Relaxed structures from a DFT study of these cases:
- Ag on Ni's site in NiAl (Pm-3m)
- Ag on Al's site in NiAl (Pm-3m)

They can include metastable forms and reference structures, such as a clean host or a free molecule. Learned potentials proposed many of the starting structures, and made any amorphous part.

A periodic cell (AgAl108Ni107), relaxed in r2SCAN:
216
Lattice="8.5921 8.5921 8.5921 -8.5921 8.5921 -8.5921 -8.5921 -8.5921 8.5921" pbc="T T T"
Al -7.1 7.1 -7.1
Ni -8.592 5.719 -5.719
Ni -5.704 5.704 -5.704
Ni -5.719 8.592 -5.719
Al -10.023 4.291 -4.291
Al -7.161 4.291 -4.291
Al -4.296 4.296 -4.296
Al -7.159 7.159 -4.289
Al -4.291 7.161 -4.291
Al -4.291 10.023 -4.291
Ni -11.454 2.863 -2.863
Ni -8.592 2.861 -2.861
Ni -5.73 2.863 -2.863
Ni -2.888 2.888 -2.888
Ni -8.592 5.727 -2.864
Ni -5.729 5.729 -2.862
Ni -2.863 5.73 -2.863
Ni -5.727 8.592 -2.864
Ni -2.861 8.592 -2.861
Ni -2.863 11.454 -2.863
Al -1.492 1.492 -1.492
Al -12.881 1.433 -1.433
Al -10.023 1.432 -1.432
Al -7.161 1.432 -1.432
Al -4.303 1.433 -1.433
Al -10.023 4.296 -1.431
Al -7.161 4.296 -1.431
Al -4.301 4.301 -1.431
Al -1.433 4.303 -1.433
Al -7.16 7.16 -1.431
Al -4.296 7.161 -1.431
Al -1.432 7.161 -1.432
Al -4.296 10.023 -1.431
Al -1.432 10.023 -1.432
Al -1.433 12.881 -1.433
Ni -14.31 0 0
Ni -11.451 0 0
Ni -8.592 0 0
Ni -5.733 0 0
Ni -2.875 0 0
Ag 0 0 0
Ni -11.456 2.865 0
Ni -8.592 2.864 0
Ni -5.728 2.865 0
Ni -2.873 2.873 0
Ni 0 2.875 0
Ni -8.592 5.728 0
Ni -5.731 5.731 0
Ni -2.865 5.728 0
Ni 0 5.733 0
Ni -5.728 8.592 0
Ni -2.864 8.592 0
Ni 0 8.592 0
Ni -2.865 11.456 0
Ni 0 11.451 0
Ni 0 14.31 0
Al -12.881 -1.433 1.433
Al -10.023 -1.432 1.432
Al -7.161 -1.432 1.432
Al -4.303 -1.433 1.433
Al -12.881 1.433 1.433
Al -10.023 1.432 1.432
Al -7.161 1.432 1.432
Al -4.303 1.433 1.433
Al -10.023 4.296 1.431
Al -7.161 4.296 1.431
Al -4.301 4.301 1.431
Al -1.433 4.303 1.433
Al 1.433 4.303 1.433
Al -7.16 7.16 1.431
Al -4.296 7.161 1.431
Al -1.432 7.161 1.432
Al 1.432 7.161 1.432
Al -4.296 10.023 1.431
Al -1.432 10.023 1.432
Al 1.432 10.023 1.432
Al -1.433 12.881 1.433
Al 1.433 12.881 1.433
Al -1.492 -1.492 1.492
Al -1.492 1.492 1.492
Al 1.492 1.492 1.492
Ni -11.454 -2.863 2.863
Ni -8.592 -2.861 2.861
Ni -5.73 -2.863 2.863
Ni -2.888 -2.888 2.888
Ni -11.456 0 2.865
Ni -8.592 0 2.864
Ni -5.728 0 2.865
Ni -2.873 0 2.873
Ni 0 0 2.875
Ni -11.454 2.863 2.863
Ni -8.592 2.861 2.861
Ni -5.73 2.863 2.863
Ni -2.888 2.888 2.888
Ni 0 2.873 2.873
Ni 2.888 2.888 2.888
Ni -8.592 5.727 2.864
Ni -5.729 5.729 2.862
Ni -2.863 5.73 2.863
Ni 0 5.728 2.865
Ni 2.863 5.73 2.863
Ni -5.727 8.592 2.864
Ni -2.861 8.592 2.861
Ni 0 8.592 2.864
Ni 2.861 8.592 2.861
Ni -2.863 11.454 2.863
Ni 0 11.456 2.865
Ni 2.863 11.454 2.863
Al -10.023 -4.291 4.291
Al -7.161 -4.291 4.291
Al -4.296 -4.296 4.296
Al -10.023 -1.431 4.296
Al -7.161 -1.431 4.296
Al -4.301 -1.431 4.301
Al -1.433 -1.433 4.303
Al -10.023 1.431 4.296
Al -7.161 1.431 4.296
Al -4.301 1.431 4.301
Al -1.433 1.433 4.303
Al 1.433 1.433 4.303
Al -10.023 4.291 4.291
Al -7.161 4.291 4.291
Al -4.296 4.296 4.296
Al -1.431 4.301 4.301
Al 1.431 4.301 4.301
Al 4.296 4.296 4.296
Al -7.159 7.159 4.289
Al -4.291 7.161 4.291
Al -1.431 7.161 4.296
Al 1.431 7.161 4.296
Al 4.291 7.161 4.291
Al -4.291 10.023 4.291
Al -1.431 10.023 4.296
Al 1.431 10.023 4.296
Al 4.291 10.023 4.291
Ni -8.592 -5.719 5.719
Ni -5.704 -5.704 5.704
Ni -8.592 -2.864 5.727
Ni -5.729 -2.862 5.729
Ni -2.863 -2.863 5.73
Ni -8.592 0 5.728
Ni -5.731 0 5.731
Ni -2.865 0 5.728
Ni 0 0 5.733
Ni -8.592 2.864 5.727
Ni -5.729 2.862 5.729
Ni -2.863 2.863 5.73
Ni 0 2.865 5.728
Ni 2.863 2.863 5.73
Ni -8.592 5.719 5.719
Ni -5.704 5.704 5.704
Ni -2.862 5.729 5.729
Ni 0 5.731 5.731
Ni 2.862 5.729 5.729
Ni 5.704 5.704 5.704
Ni -5.719 8.592 5.719
Ni -2.864 8.592 5.727
Ni 0 8.592 5.728
Ni 2.864 8.592 5.727
Ni 5.719 8.592 5.719
Al -7.1 -7.1 7.1
Al -7.1 7.1 7.1
Al 7.1 7.1 7.1
Al -7.159 -4.289 7.159
Al -4.291 -4.291 7.161
Al -7.16 -1.431 7.16
Al -4.296 -1.431 7.161
Al -1.432 -1.432 7.161
Al -7.16 1.431 7.16
Al -4.296 1.431 7.161
Al -1.432 1.432 7.161
Al 1.432 1.432 7.161
Al -7.159 4.289 7.159
Al -4.291 4.291 7.161
Al -1.431 4.296 7.161
Al 1.431 4.296 7.161
Al 4.291 4.291 7.161
Al -4.289 7.159 7.159
Al -1.431 7.16 7.16
Al 1.431 7.16 7.16
Al 4.289 7.159 7.159
Ni -5.719 -5.719 8.592
Ni -5.727 -2.864 8.592
Ni -2.861 -2.861 8.592
Ni -5.728 0 8.592
Ni -2.864 0 8.592
Ni 0 0 8.592
Ni -5.727 2.864 8.592
Ni -2.861 2.861 8.592
Ni 0 2.864 8.592
Ni 2.861 2.861 8.592
Ni -5.719 5.719 8.592
Ni -2.864 5.727 8.592
Ni 0 5.728 8.592
Ni 2.864 5.727 8.592
Ni 5.719 5.719 8.592
Al -4.291 -4.291 10.023
Al -4.296 -1.431 10.023
Al -1.432 -1.432 10.023
Al -4.296 1.431 10.023
Al -1.432 1.432 10.023
Al 1.432 1.432 10.023
Al -4.291 4.291 10.023
Al -1.431 4.296 10.023
Al 1.431 4.296 10.023
Al 4.291 4.291 10.023
Ni -2.863 -2.863 11.454
Ni -2.865 0 11.456
Ni 0 0 11.451
Ni -2.863 2.863 11.454
Ni 0 2.865 11.456
Ni 2.863 2.863 11.454
Al -1.433 -1.433 12.881
Al -1.433 1.433 12.881
Al 1.433 1.433 12.881
Ni 0 0 14.31

A periodic cell (AgAl107Ni108), relaxed in r2SCAN:
216
Lattice="8.5921 8.5921 8.5921 -8.5921 8.5921 -8.5921 -8.5921 -8.5921 8.5921" pbc="T T T"
Al -7.16 7.194 -7.16
Ni -8.591 5.73 -5.729
Ni -5.729 5.73 -5.729
Ni -5.659 8.523 -5.659
Al -7.16 4.296 -4.294
Al -7.16 7.15 -4.286
Al -4.28 7.144 -4.28
Al -4.286 10.024 -4.286
Ni -8.591 2.863 -2.864
Ni -5.729 2.863 -2.864
Ni -8.591 5.72 -2.856
Ni -5.729 5.72 -2.856
Ni -2.864 5.728 -2.864
Ni -5.729 8.593 -2.866
Ni -2.856 8.593 -2.856
Ni -2.856 11.455 -2.856
Al -10.024 1.432 -1.434
Al -7.16 1.432 -1.429
Al -4.296 1.432 -1.434
Al -10.023 4.294 -1.43
Al -7.16 4.29 -1.426
Al -4.297 4.294 -1.43
Al -1.448 4.312 -1.448
Al -7.16 7.158 -1.432
Al -4.298 7.162 -1.431
Al -1.43 7.161 -1.43
Al -4.294 10.024 -1.432
Al -1.426 10.024 -1.426
Al -1.43 12.887 -1.43
Ni -0.069 2.933 -0.069
Ni -11.458 0.001 0.001
Ni -8.6 0.003 0.003
Ni -5.721 0.003 0.003
Ni -2.862 0.001 0.001
Ni -11.458 2.863 0.001
Ni -8.6 2.861 0.003
Ni -5.721 2.861 0.003
Ni -2.862 2.863 0.001
Ni -8.591 5.728 0.001
Ni -5.729 5.728 0.001
Ni -2.872 5.736 0.001
Ni 0.001 5.726 0.001
Ni -5.731 8.595 -0.007
Ni -2.864 8.593 0.001
Ni 0.003 8.585 0.003
Ni -2.864 11.455 0.001
Ni 0.003 11.464 0.003
Ni 0.001 14.322 0.001
Al -10.024 -1.434 1.432
Al -7.16 -1.429 1.432
Al -4.296 -1.434 1.432
Al -12.922 1.432 1.432
Al -10.033 1.432 1.432
Al -7.16 1.432 1.432
Al -4.287 1.432 1.432
Al -1.398 1.432 1.432
Ag 1.432 1.432 1.432
Al -10.024 4.298 1.432
Al -7.16 4.294 1.432
Al -4.296 4.298 1.432
Al -1.442 4.306 1.432
Al 1.432 4.262 1.432
Al -7.16 7.163 1.432
Al -4.302 7.166 1.432
Al -1.434 7.16 1.432
Al 1.432 7.151 1.432
Al -4.299 10.024 1.432
Al -1.429 10.024 1.432
Al 1.432 10.024 1.432
Al -1.434 12.888 1.432
Al 1.432 12.897 1.432
Ni -8.591 -2.864 2.863
Ni -5.729 -2.864 2.863
Ni -0.069 -0.069 2.933
Ni -11.458 0.001 2.863
Ni -8.6 0.003 2.861
Ni -5.721 0.003 2.861
Ni -2.862 0.001 2.863
Ni -11.458 2.863 2.863
Ni -8.6 2.861 2.861
Ni -5.721 2.861 2.861
Ni -2.862 2.863 2.863
Ni -0.069 2.933 2.933
Ni 2.933 2.933 2.933
Ni -8.591 5.728 2.863
Ni -5.729 5.728 2.863
Ni -2.872 5.736 2.863
Ni 0.001 5.726 2.863
Ni 2.863 5.726 2.863
Ni -5.731 8.595 2.871
Ni -2.864 8.593 2.863
Ni 0.003 8.585 2.861
Ni 2.861 8.585 2.861
Ni -2.864 11.455 2.863
Ni 0.003 11.464 2.861
Ni 2.861 11.464 2.861
Al -7.16 -4.294 4.296
Al -10.023 -1.43 4.294
Al -7.16 -1.426 4.29
Al -4.297 -1.43 4.294
Al -1.448 -1.448 4.312
Al -10.024 1.432 4.298
Al -7.16 1.432 4.294
Al -4.296 1.432 4.298
Al -1.442 1.432 4.306
Al 1.432 1.432 4.262
Al -10.023 4.294 4.294
Al -7.16 4.29 4.29
Al -4.297 4.294 4.294
Al -1.448 4.312 4.312
Al 1.432 4.306 4.306
Al 4.312 4.312 4.312
Al -7.16 7.158 4.296
Al -4.298 7.162 4.295
Al -1.43 7.161 4.294
Al 1.432 7.16 4.298
Al 4.294 7.161 4.294
Al -4.294 10.024 4.296
Al -1.426 10.024 4.29
Al 1.432 10.024 4.294
Al 4.29 10.024 4.29
Al -1.43 12.887 4.294
Al 4.294 12.887 4.294
Ni -8.591 -5.729 5.73
Ni -5.729 -5.729 5.73
Ni -8.591 -2.856 5.72
Ni -5.729 -2.856 5.72
Ni -2.864 -2.864 5.728
Ni -8.591 0.001 5.728
Ni -5.729 0.001 5.728
Ni -2.872 0.001 5.736
Ni 0.001 0.001 5.726
Ni -8.591 2.863 5.728
Ni -5.729 2.863 5.728
Ni -2.872 2.863 5.736
Ni 0.001 2.863 5.726
Ni 2.863 2.863 5.726
Ni -8.591 5.72 5.72
Ni -5.729 5.72 5.72
Ni -2.864 5.728 5.728
Ni 0.001 5.736 5.736
Ni 2.863 5.736 5.736
Ni 5.728 5.728 5.728
Ni -5.729 8.593 5.73
Ni -2.856 8.593 5.72
Ni 0.001 8.593 5.728
Ni 2.863 8.593 5.728
Ni 5.72 8.593 5.72
Ni -2.856 11.455 5.72
Ni 5.72 11.455 5.72
Al -7.16 -4.286 7.15
Al -4.28 -4.28 7.144
Al -7.16 7.15 7.15
Al -4.28 7.144 7.144
Al 7.144 7.144 7.144
Al -4.286 10.024 7.15
Al 7.15 10.024 7.15
Al -7.16 -7.16 7.194
Al -7.16 -1.432 7.158
Al -4.298 -1.431 7.162
Al -1.43 -1.43 7.161
Al -7.16 1.432 7.163
Al -4.302 1.432 7.166
Al -1.434 1.432 7.16
Al 1.432 1.432 7.151
Al -7.16 4.296 7.158
Al -4.298 4.295 7.162
Al -1.43 4.294 7.161
Al 1.432 4.298 7.16
Al 4.294 4.294 7.161
Al -1.431 7.162 7.162
Al 1.432 7.166 7.166
Al 4.295 7.162 7.162
Ni -5.659 -5.659 8.523
Ni -5.659 8.523 8.523
Ni 8.523 8.523 8.523
Ni -5.729 -2.866 8.593
Ni -2.856 -2.856 8.593
Ni -5.731 -0.007 8.595
Ni -2.864 0.001 8.593
Ni 0.003 0.003 8.585
Ni -5.731 2.871 8.595
Ni -2.864 2.863 8.593
Ni 0.003 2.861 8.585
Ni 2.861 2.861 8.585
Ni -5.729 5.73 8.593
Ni -2.856 5.72 8.593
Ni 0.001 5.728 8.593
Ni 2.863 5.728 8.593
Ni 5.72 5.72 8.593
Al -4.286 -4.286 10.024
Al -4.294 -1.432 10.024
Al -1.426 -1.426 10.024
Al -4.299 1.432 10.024
Al -1.429 1.432 10.024
Al 1.432 1.432 10.024
Al -4.294 4.296 10.024
Al -1.426 4.29 10.024
Al 1.432 4.294 10.024
Al 4.29 4.29 10.024
Al -4.286 7.15 10.024
Al 7.15 7.15 10.024
Ni -2.856 -2.856 11.455
Ni -2.864 0.001 11.455
Ni 0.003 0.003 11.464
Ni -2.864 2.863 11.455
Ni 0.003 2.861 11.464
Ni 2.861 2.861 11.464
Ni -2.856 5.72 11.455
Ni 5.72 5.72 11.455
Al -1.43 -1.43 12.887
Al -1.434 1.432 12.888
Al 1.432 1.432 12.897
Al -1.43 4.294 12.887
Al 4.294 4.294 12.887
Ni 0.001 0.001 14.322
